Relaxed structures: Pnma InSbS3(001) on Fm-3m PbTe(111)

2 cells of InSbS3(001) on 4 of PbTe(111), with [010] along [1-21]; the film is strained by +4.1% and −1.2% in the plane and −1.1% along its normal. The learned potential PET-MAD placed the film on the substrate, for up to three pairs of terminations. DFT then relaxed up to 6 Å on each side of the interface, with the rest of the substrate held and the rest of the film rigid, and the same atoms of each slab alone.

The interface (12 In, 24 Pb, 36 S, 12 Sb and 24 Te atoms), relaxed in r2SCAN+rVV10:
108
Lattice="0 7.9703 0 -9.2034 0 0 0 0 56" pbc="T T F"
Pb -9.192 0.081 6.915
Pb -4.591 0.081 6.915
Te -4.608 2.635 8.401
Te -0.006 2.635 8.401
Te -6.896 6.653 8.385
Te -2.294 6.653 8.385
Pb -6.903 1.402 10.154
Pb -2.301 1.402 10.154
Pb -9.196 5.352 10.481
Pb -4.594 5.352 10.481
Te -4.602 0 12.213
Te 0 0 12.213
Te -6.902 3.985 12.213
Te -2.301 3.985 12.213
Pb -4.602 2.657 14.091
Pb 0 2.657 14.091
Pb -6.902 6.642 14.091
Pb -2.301 6.642 14.091
Te -6.902 1.328 15.97
Te -2.301 1.328 15.97
Te -4.602 5.314 15.97
Te 0 5.314 15.97
Pb -4.602 0 17.849
Pb 0 0 17.849
Pb -6.902 3.985 17.849
Pb -2.301 3.985 17.849
Te -4.602 2.657 19.727
Te 0 2.657 19.727
Te -6.902 6.642 19.727
Te -2.301 6.642 19.727
Pb -6.902 1.328 21.606
Pb -2.301 1.328 21.606
Pb -4.602 5.314 21.606
Pb 0 5.314 21.606
Te -9.202 0.014 23.452
Te -4.604 0.019 23.471
Te -6.9 3.987 23.486
Te -2.298 3.991 23.453
Pb -6.916 6.647 25.191
Pb -2.307 6.606 25.18
Pb -9.193 2.565 25.527
Pb -4.626 2.585 25.519
Te -0.04 5.327 27.207
Te -4.58 5.413 27.167
Te -6.901 1.298 27.27
Te -2.293 1.269 27.328
Pb -2.371 3.918 28.593
Pb -6.89 3.954 28.644
S -9.004 3.048 30.673
S -8.954 7.055 30.661
Sb -1.234 1.026 31.523
Sb -1.235 5.085 31.646
S -5.815 1.135 31.709
S -5.847 5.02 31.713
In -7.184 7.084 32.478
In -7.313 3.053 32.631
S -2.839 3.088 33.075
S -2.807 7.035 33.096
S -9.1 1.105 33.593
S -9.038 5.018 33.668
In -4.654 1.087 33.966
In -4.648 5.054 33.964
S -6.036 3.07 34.848
S -6.063 7.056 34.77
Sb -1.517 3.078 35.196
Sb -1.59 7.057 35.316
S -3.085 1.077 36.008
S -3.085 5.062 36.008
S -7.668 1.074 37.197
S -7.668 5.059 37.197
Sb -6.17 3.073 37.963
Sb -6.17 7.058 37.963
S -1.391 3.048 38.356
S -1.391 7.033 38.356
In -0.002 1.057 39.275
In -0.002 5.042 39.275
S -4.523 1.079 39.63
S -4.523 5.064 39.63
S -7.433 3.059 40.142
S -7.433 7.044 40.142
In -2.753 3.077 40.502
In -2.753 7.063 40.502
S -1.368 1.089 41.422
S -1.368 5.074 41.422
Sb -5.773 1.075 41.812
Sb -5.773 5.06 41.812
S -4.277 3.066 42.587
S -4.277 7.051 42.587
S -8.899 3.069 43.793
S -8.899 7.054 43.793
Sb -1.218 1.076 44.549
Sb -1.218 5.061 44.549
S -5.913 1.089 44.966
S -5.913 5.075 44.966
In -7.316 3.084 45.811
In -7.316 7.07 45.811
S -2.886 3.078 46.165
S -2.886 7.063 46.165
S -9.149 1.073 46.689
S -9.149 5.058 46.689
In -4.747 1.091 47.251
In -4.747 5.077 47.251
S -6.153 3.082 48.059
S -6.153 7.067 48.059
Sb -1.548 3.101 48.206
Sb -1.548 7.086 48.206
S -3.006 1.089 49.111
S -3.006 5.074 49.111

The strained slab of Pnma InSbS3(001) alone (12 In, 36 S and 12 Sb atoms), relaxed in r2SCAN+rVV10:
60
Lattice="0 7.9703 0 -9.2034 0 0 0 0 32" pbc="T T F"
S -8.976 3.061 6.747
S -8.975 7.046 6.747
Sb -1.212 1.071 7.672
Sb -1.212 5.057 7.672
S -5.833 1.07 7.819
S -5.834 5.053 7.82
In -7.242 3.062 8.636
In -7.241 7.047 8.635
S -2.834 3.06 9.2
S -2.834 7.045 9.201
S -9.076 1.067 9.702
S -9.075 5.054 9.702
In -4.661 1.069 10.066
In -4.661 5.054 10.066
S -6.062 3.061 10.917
S -6.061 7.046 10.917
Sb -1.57 3.063 11.353
Sb -1.57 7.048 11.355
S -3.088 1.069 12.109
S -3.088 5.054 12.109
S -7.671 1.066 13.298
S -7.671 5.051 13.298
Sb -6.173 3.064 14.064
Sb -6.173 7.05 14.064
S -1.394 3.04 14.457
S -1.394 7.025 14.457
In -0.005 1.049 15.377
In -0.005 5.034 15.377
S -4.526 1.071 15.731
S -4.526 5.056 15.731
S -7.436 3.051 16.244
S -7.436 7.036 16.244
In -2.756 3.069 16.603
In -2.756 7.055 16.603
S -1.371 1.081 17.523
S -1.371 5.066 17.523
Sb -5.776 1.067 17.913
Sb -5.776 5.052 17.913
S -4.279 3.058 18.688
S -4.279 7.043 18.688
S -8.902 3.061 19.894
S -8.902 7.046 19.894
Sb -1.221 1.068 20.65
Sb -1.221 5.053 20.65
S -5.916 1.081 21.067
S -5.916 5.067 21.067
In -7.319 3.076 21.912
In -7.319 7.061 21.912
S -2.889 3.07 22.266
S -2.889 7.055 22.266
S -9.152 1.065 22.79
S -9.152 5.05 22.79
In -4.75 1.083 23.352
In -4.75 5.069 23.352
S -6.156 3.074 24.161
S -6.156 7.059 24.161
Sb -1.551 3.093 24.307
Sb -1.551 7.078 24.307
S -3.009 1.081 25.212
S -3.009 5.066 25.212
